Relaxed structures from a DFT study of the aqueous cleavage of the Si-F bond of Si(SiH3)3-F (a cluster model of silicon after a halogen's etch) by acid hydrolysis with H3O⁺; 1 further explicit water

They can include metastable forms and fragments. Learned potentials proposed many of the starting structures.

The reactants' complex (1 F, 14 H, 2 O and 4 Si atoms, charge +1, singlet), relaxed in B3LYP-D4 in a continuum of water:
21
pbc="F F F"
Si -1.441 -0.948 -2.954
Si -0.468 -0.382 -0.887
Si 1.424 -1.693 -0.398
Si -2.031 -0.392 0.873
F 0.073 1.199 -1.038
O 1.091 2.751 0.913
O 1.447 1.178 2.756
H -2.578 -0.04 -3.254
H -0.432 -0.852 -4.04
H -1.934 -2.345 -2.857
H 2.423 -1.592 -1.492
H 2.045 -1.243 0.875
H 0.98 -3.104 -0.258
H -1.379 0.016 2.145
H -3.151 0.537 0.576
H -2.555 -1.775 1.011
H 1.267 2.036 1.733
H 0.755 2.25 0.13
H 1.936 3.165 0.656
H 1.945 0.396 2.458
H 0.584 0.837 3.051

The products' complex (1 F, 14 H, 2 O and 4 Si atoms, charge +1, singlet), relaxed in B3LYP-D4 in a continuum of water:
21
pbc="F F F"
Si -1.557 -0.08 -1.493
Si -0.325 -0.726 0.401
Si -1.219 -2.674 1.37
Si -0.178 1.025 1.968
F 2.568 0.355 -1.581
O 1.614 2.662 -1.572
O 1.259 -1.081 -0.179
H -2.937 0.242 -1.048
H -0.958 1.123 -2.128
H -1.6 -1.183 -2.486
H -1.337 -3.754 0.358
H -2.566 -2.347 1.905
H -0.348 -3.139 2.481
H -1.543 1.371 2.443
H 0.434 2.225 1.335
H 0.656 0.618 3.128
H 1.398 2.908 -0.649
H 0.773 2.65 -2.074
H 2.009 1.711 -1.574
H 1.845 -1.625 0.375
H 2.012 -0.28 -0.978
